Relaxed point defects in Lu2Ge2O7 (P21)

Each is one defect in a periodic cell, named by the atoms that it adds and removes. Nearby atoms may have rearranged, and its site needn't be the most stable one. Unless it was free, the lattice is the bulk crystal's, which may come from another functional.

One interstitial Cl atom (ClGe16Lu16O56, charge -1), loosely relaxed in r2SCAN:
89
Lattice="7.177 -5.1782 -0.0061 7.177 5.1782 -0.0061 -1.8336 0 12.9843" pbc="T T T"
O 2.911 1.277 0.707
O 10.115 1.317 0.688
Lu 0.81 -0.027 0.815
Lu 8.081 0.003 0.787
O 6.034 -4.021 0.927
O 6.076 1.125 0.899
O 6.352 3.62 1.027
O 6.508 -1.472 1.255
Lu 11.607 -0.379 1.283
Lu 4.508 -0.34 1.369
O 9.597 -1.248 1.614
O 2.454 -1.23 1.803
Ge 9.816 -2.887 2.234
O 8.112 1.666 2.323
Ge 9.879 2.185 2.294
Ge 6.391 2.277 2.325
O 8.101 -3.45 2.355
Ge 6.342 -2.914 2.389
O 4.501 -2.329 2.587
O 4.519 2.815 2.561
O 7.511 4.519 2.898
O 3.147 0.736 3.34
O 10.38 0.652 3.302
O 5.789 0.61 3.365
O 5.665 -4.343 3.463
Ge 1.927 -0.556 3.612
O 6.664 -2.07 4.127
O 9.577 2.988 4.192
O 9.601 -2.125 4.267
O 6.544 2.881 4.263
Ge 6.385 4.758 4.509
Ge 9.887 -0.39 4.681
Lu 4.537 2.031 4.653
Lu 4.476 -3.048 4.808
Ge 6.306 -0.363 4.788
O 8.091 0.023 5.049
O 11.756 -0.989 5.101
O 0.902 -0.045 5.154
O 4.703 -1.013 5.332
Lu 7.964 -2.968 5.695
Lu 8.128 2.189 5.755
O 10.22 0.864 6.007
O 5.972 -4.2 6.111
Cl 2.998 0.899 6.248
O 6.005 0.972 6.172
O 6.66 3.478 7.023
O 2.463 -1.806 7.105
O 6.653 -1.714 7.064
O 9.554 -1.694 7.054
Lu 11.73 -0.41 7.279
Lu 4.613 -0.633 7.46
O 8.087 -3.642 7.902
O 8.107 1.53 7.903
O 4.543 -2.748 8.083
O 4.529 2.658 8.139
Ge 6.334 -3.104 8.31
Lu 0.959 -0.609 8.321
Lu 8.119 -0.598 8.324
Ge 6.288 2.136 8.258
Ge 9.912 2.114 8.407
Ge 2.768 2.177 8.369
O 10.203 0.375 8.821
O 6.012 -4.821 8.891
O 3.032 0.422 8.899
O 5.994 0.423 8.894
O 2.205 -1.972 9.744
O 6.797 -2.032 9.684
O 9.369 -1.966 9.721
O 6.815 3.129 9.686
O 8.085 0.165 10.445
O 0.907 0.143 10.46
O 4.499 -1.022 10.592
Ge 2.785 -0.36 10.739
Ge 6.242 -0.415 10.666
Ge 9.958 -0.374 10.721
O 4.501 4.165 10.655
Ge 6.246 4.745 10.675
O 10.187 1.253 11.4
O 2.967 1.245 11.456
Lu 8.117 -2.993 11.603
Lu 8.146 2.206 11.566
O 6.048 -4.111 11.73
O 6.082 1.064 11.742
O 6.526 -1.475 12.145
Lu 4.492 -2.617 12.224
Lu 4.485 2.52 12.151
O 6.581 3.704 12.171
O 2.506 -1.34 12.318
O 9.602 -1.34 12.26

One interstitial Cl atom (ClGe16Lu16O56, charge +1), loosely relaxed in r2SCAN:
89
Lattice="7.177 -5.1782 -0.0061 7.177 5.1782 -0.0061 -1.8336 0 12.9843" pbc="T T T"
O 2.872 1.241 0.707
O 9.729 1.672 0.651
Lu 0.88 -0.056 0.775
Lu 8.054 -0.12 0.811
O 6.001 -4.131 0.941
O 6.077 1.055 0.905
O 6.467 -1.562 1.257
O 6.535 3.579 1.337
Lu 4.4 -0.435 1.367
O 9.574 -1.339 1.801
O 2.328 -1.238 1.777
Lu 11.828 -0.515 1.933
Ge 9.775 -3.02 2.302
O 8.061 -3.653 2.441
Ge 6.345 -3 2.37
Ge 6.375 2.075 2.414
Ge 9.724 2.307 2.424
O 4.459 -2.473 2.589
O 8.095 1.474 2.593
O 4.522 2.612 2.624
O 5.788 0.528 3.433
O 3.205 0.629 3.375
O 10.396 0.637 3.358
O 13.012 0.549 3.498
O 6.574 -2.198 4.149
O 6.595 2.976 4.187
O 9.597 -2.216 4.263
O 9.59 2.989 4.266
Ge 9.824 -0.472 4.689
Ge 2.672 -0.442 4.712
Lu 4.489 -3.204 4.776
Ge 6.271 -0.501 4.817
Lu 4.477 1.962 4.776
Ge 6.317 4.654 4.906
O 11.669 -1.062 5.141
O 0.903 -0.071 5.081
O 8.053 -0.129 5.1
O 4.483 -1.06 5.186
Lu 8.082 -3.066 5.632
Lu 8.09 2.072 5.64
O 10.172 0.81 5.989
O 5.933 -4.316 6.138
O 3.006 0.813 6.05
O 5.946 0.855 6.121
O 6.592 3.477 6.841
O 9.527 -1.78 6.93
O 6.555 -1.745 6.861
O 2.352 -1.781 6.968
Lu 11.613 -0.494 7.307
Lu 4.424 -0.499 7.361
O 8.029 -3.644 7.797
O 8.027 1.538 7.799
O 4.457 -2.684 7.945
O 4.471 2.512 7.894
Ge 6.238 -3.085 8.183
Lu 0.878 -0.603 8.225
Lu 8.018 -0.624 8.169
Ge 6.238 2.092 8.157
Ge 2.684 2.13 8.256
Ge 9.858 2.139 8.295
O 10.099 0.367 8.645
O 5.931 -4.792 8.821
O 2.943 0.412 8.769
O 5.918 0.394 8.804
O 6.739 3.14 9.541
O 6.732 -2.038 9.563
O 9.318 -1.969 9.578
O 2.131 -1.931 9.608
O 8.033 0.148 10.272
O 0.854 0.123 10.392
O 4.436 -1.042 10.541
Ge 9.954 -0.359 10.479
O 4.447 4.083 10.502
Ge 6.183 -0.434 10.592
Ge 6.155 4.759 10.591
Ge 2.745 -0.358 10.702
O 10.252 1.307 11.051
O 2.947 1.275 11.379
Lu 8.056 2.266 11.355
Lu 8.051 -3.038 11.521
O 6.011 -4.14 11.697
O 6.03 1.04 11.669
O 6.467 -1.521 12.078
O 9.575 -1.322 12.098
O 6.474 3.69 12.061
Lu 4.43 -2.674 12.17
Lu 4.489 2.502 12.21
O 2.44 -1.365 12.25
Cl 8.722 0.198 12.91

One interstitial Cl atom (ClGe16Lu16O56, charge +3), loosely relaxed in r2SCAN:
89
Lattice="7.177 -5.1782 -0.0061 7.177 5.1782 -0.0061 -1.8336 0 12.9843" pbc="T T T"
Cl 3.586 2.58 0.072
Lu 8.087 -0.036 0.715
O 10.074 1.176 0.733
Lu 0.891 -0.093 0.784
O 6.109 -4.068 0.911
O 2.946 1.092 0.934
O 6.036 1.063 0.897
O 9.775 -1.637 1.284
O 6.58 -1.55 1.29
O 6.485 3.611 1.309
Lu 4.509 -0.523 1.499
O 2.408 -1.359 1.611
Lu 11.75 -0.263 1.617
Ge 9.765 2.192 2.279
Ge 6.408 -3 2.398
O 8.077 1.502 2.411
Ge 6.339 2.117 2.407
O 8.123 -3.651 2.471
O 4.51 -2.537 2.564
Ge 2.661 2.078 2.565
O 4.488 2.697 2.692
O 10.345 0.521 3.3
O 5.798 0.535 3.464
O 13 0.543 3.454
O 3.228 0.556 3.477
O 6.582 -2.197 4.143
O 9.561 -2.169 4.175
O 6.598 2.974 4.172
O 9.591 2.961 4.204
Lu 4.47 -3.2 4.724
Ge 9.849 -0.448 4.74
Ge 2.669 -0.513 4.823
Lu 4.529 1.962 4.85
Ge 6.283 -0.513 4.866
Ge 6.293 4.662 4.857
O 0.884 -0.086 5.105
O 8.069 -0.092 5.078
O 4.476 -1.07 5.236
O 11.662 -1.048 5.192
Lu 8.086 -3.078 5.611
Lu 8.092 2.102 5.617
O 10.179 0.853 6.011
O 2.992 0.849 6.096
O 5.926 -4.257 6.153
O 5.958 0.862 6.156
O 6.575 -1.695 6.757
O 6.569 3.496 6.839
O 2.322 -1.709 6.939
O 9.501 -1.728 6.889
Lu 11.588 -0.454 7.346
Lu 4.405 -0.454 7.408
O 8.016 -3.614 7.801
O 8.026 1.59 7.799
O 4.408 -2.651 7.878
O 4.444 2.537 7.866
Ge 6.172 -3.101 7.975
Lu 7.994 -0.568 8.142
Ge 6.224 2.151 8.145
Lu 0.859 -0.593 8.221
Ge 2.672 2.163 8.208
Ge 9.823 2.182 8.282
O 10.086 0.432 8.739
O 5.917 -4.755 8.805
O 2.916 0.474 8.835
O 5.912 0.468 8.829
O 6.58 -1.954 9.355
O 9.269 -1.912 9.54
O 6.691 3.175 9.546
O 2.137 -1.934 9.642
O 0.816 0.068 10.376
O 8.011 0.15 10.356
Ge 9.885 -0.292 10.548
O 4.362 4.095 10.515
O 4.386 -0.894 10.617
Ge 6.131 -0.324 10.566
Ge 6.099 4.701 10.566
Ge 2.657 -0.328 10.749
Lu 7.741 -3.001 10.863
O 10.134 1.284 11.32
O 2.754 1.411 11.42
O 5.975 -4.145 11.624
Lu 8.115 2.194 11.604
O 6.041 1.079 11.746
O 6.477 -1.499 11.953
O 6.444 3.689 12.071
Lu 4.438 -2.624 12.178
Lu 4.501 2.553 12.229
O 2.447 -1.32 12.305
O 9.717 -1.12 12.345

One interstitial Cl atom (ClGe16Lu16O56, atomic moments summing to 0.9 μB), loosely relaxed in r2SCAN:
89
Lattice="7.177 -5.1782 -0.0061 7.177 5.1782 -0.0061 -1.8336 0 12.9843" pbc="T T T"
Lu 8.037 0.047 0.592
O 2.899 1.204 0.676
O 10.083 1.226 0.666
Lu 0.885 -0.068 0.77
O 6.048 -4.088 0.852
O 6.004 1.1 0.908
O 6.427 -1.577 1.104
O 6.431 3.677 1.248
Lu 4.439 -0.455 1.303
O 9.62 -1.449 1.428
Lu 11.643 -0.373 1.388
O 2.428 -1.286 1.607
O 8.076 1.776 2.196
Ge 9.813 2.242 2.22
Ge 6.343 -2.995 2.313
Ge 2.67 2.11 2.269
O 8.094 -3.615 2.41
Ge 6.326 2.202 2.361
O 4.499 -2.434 2.553
O 4.477 2.737 2.59
Cl 8.138 -0.741 2.908
O 3.255 0.609 3.323
O 12.969 0.572 3.339
O 10.408 0.655 3.319
O 5.848 0.616 3.513
O 6.5 -2.239 4.241
O 6.599 3.009 4.151
O 9.572 2.996 4.213
O 9.662 -2.247 4.314
Lu 4.47 -3.196 4.715
Ge 2.669 -0.444 4.666
Ge 9.803 -0.443 4.666
Ge 6.279 4.729 4.74
Lu 4.492 1.991 4.775
Ge 6.261 -0.488 4.896
O 0.885 -0.052 5.001
O 11.681 -1.034 5.139
O 4.466 -1.059 5.192
O 8.037 -0.149 5.411
Lu 8.083 -3.074 5.673
Lu 8.089 2.13 5.676
O 2.985 0.799 6.015
O 10.181 0.837 5.982
O 5.946 -4.329 6.073
O 5.88 0.886 6.186
O 6.545 -1.748 6.916
O 6.585 3.445 6.904
O 2.338 -1.774 6.995
O 9.536 -1.796 7.006
Lu 11.612 -0.471 7.305
Lu 4.397 -0.501 7.357
O 8.023 -3.654 7.829
O 8.035 1.542 7.84
O 4.445 -2.692 7.958
O 4.459 2.54 7.991
Ge 6.232 -3.076 8.213
Lu 8.044 -0.608 8.194
Ge 6.232 2.105 8.188
Lu 0.859 -0.615 8.258
Ge 2.682 2.145 8.338
Ge 9.845 2.125 8.317
O 10.112 0.381 8.738
O 5.926 -4.79 8.826
O 2.932 0.406 8.775
O 5.928 0.392 8.811
O 6.734 -2.03 9.577
O 6.734 3.148 9.584
O 2.13 -1.969 9.653
O 9.294 -1.973 9.671
O 0.854 0.134 10.402
O 8.027 0.146 10.369
O 4.427 -1.042 10.509
Ge 6.167 -0.417 10.558
O 4.425 4.137 10.562
Ge 6.168 4.735 10.612
Ge 2.723 -0.379 10.691
Ge 9.884 -0.394 10.69
O 10.125 1.247 11.316
O 2.953 1.244 11.371
Lu 8.086 2.184 11.522
Lu 8.085 -3.005 11.564
O 5.984 1.088 11.613
O 6.035 -4.139 11.698
O 6.486 -1.478 12.03
Lu 4.452 -2.66 12.137
O 6.477 3.674 12.091
O 2.437 -1.372 12.234
Lu 4.419 2.56 12.208
O 9.617 -1.351 12.271

One interstitial Cl atom (ClGe16Lu16O56, charge +2, atomic moments summing to 0.9 μB), loosely relaxed in r2SCAN:
89
Lattice="7.177 -5.1782 -0.0061 7.177 5.1782 -0.0061 -1.8336 0 12.9843" pbc="T T T"
O 2.874 1.258 0.695
O 9.845 1.541 0.661
Lu 0.883 -0.055 0.779
Lu 8.011 -0.072 0.774
O 6.058 1.076 0.901
O 6.008 -4.114 0.979
O 6.467 -1.541 1.248
O 6.524 3.601 1.344
Lu 4.393 -0.431 1.363
O 2.347 -1.28 1.711
O 9.603 -1.272 1.761
Lu 11.88 -0.455 2.026
Ge 9.806 -2.998 2.279
O 8.083 -3.594 2.414
Ge 6.358 -2.961 2.392
Ge 6.38 2.093 2.409
Ge 9.757 2.293 2.422
O 8.109 1.488 2.52
O 4.475 -2.464 2.611
O 4.509 2.635 2.614
O 3.201 0.631 3.358
O 5.801 0.556 3.432
O 10.403 0.655 3.409
O 5.873 -4.586 3.563
O 6.587 -2.163 4.15
O 9.593 -2.172 4.214
O 6.588 2.995 4.175
O 9.592 3 4.249
Ge 9.831 -0.451 4.745
Ge 2.678 -0.432 4.709
Lu 4.501 -3.178 4.816
Ge 6.279 -0.473 4.824
Lu 4.477 1.972 4.768
Ge 6.326 4.66 4.955
O 0.911 -0.065 5.083
O 8.059 -0.087 5.101
O 4.484 -1.03 5.183
O 11.67 -1.047 5.162
Lu 8.09 -3.058 5.61
Lu 8.086 2.102 5.627
O 3.005 0.845 6.042
O 10.181 0.836 6.047
O 5.944 0.881 6.129
O 5.937 -4.3 6.181
O 6.561 -1.734 6.841
O 6.589 3.493 6.833
O 9.528 -1.761 6.905
O 2.341 -1.755 6.951
Lu 11.614 -0.497 7.343
Lu 4.424 -0.488 7.357
O 8.034 -3.652 7.774
O 8.028 1.536 7.782
O 4.453 -2.679 7.913
O 4.463 2.5 7.884
Ge 6.235 -3.094 8.147
Ge 6.232 2.08 8.139
Lu 0.871 -0.61 8.243
Lu 8.005 -0.628 8.153
Ge 2.676 2.105 8.214
Ge 9.849 2.139 8.239
O 10.113 0.394 8.709
O 5.931 -4.79 8.829
O 2.934 0.39 8.766
O 5.919 0.386 8.805
O 6.724 -2.051 9.542
O 9.304 -1.993 9.538
O 6.722 3.126 9.533
O 2.15 -1.996 9.622
O 8.026 0.125 10.282
Ge 9.915 -0.423 10.449
O 0.843 0.081 10.402
O 4.426 4.082 10.489
O 4.435 -1.074 10.551
Ge 6.176 -0.457 10.582
Ge 6.135 4.75 10.587
Ge 2.743 -0.386 10.698
O 10.147 1.201 11.249
O 2.937 1.247 11.367
Lu 8.006 2.269 11.356
Lu 8.027 -3.085 11.485
O 5.977 -4.15 11.693
O 6.023 1.021 11.675
O 6.475 -1.531 12.08
O 9.564 -1.417 12.06
O 6.439 3.677 12.063
Lu 4.431 -2.656 12.217
O 2.435 -1.392 12.247
Lu 4.459 2.498 12.199
Cl 8.804 0.052 12.916
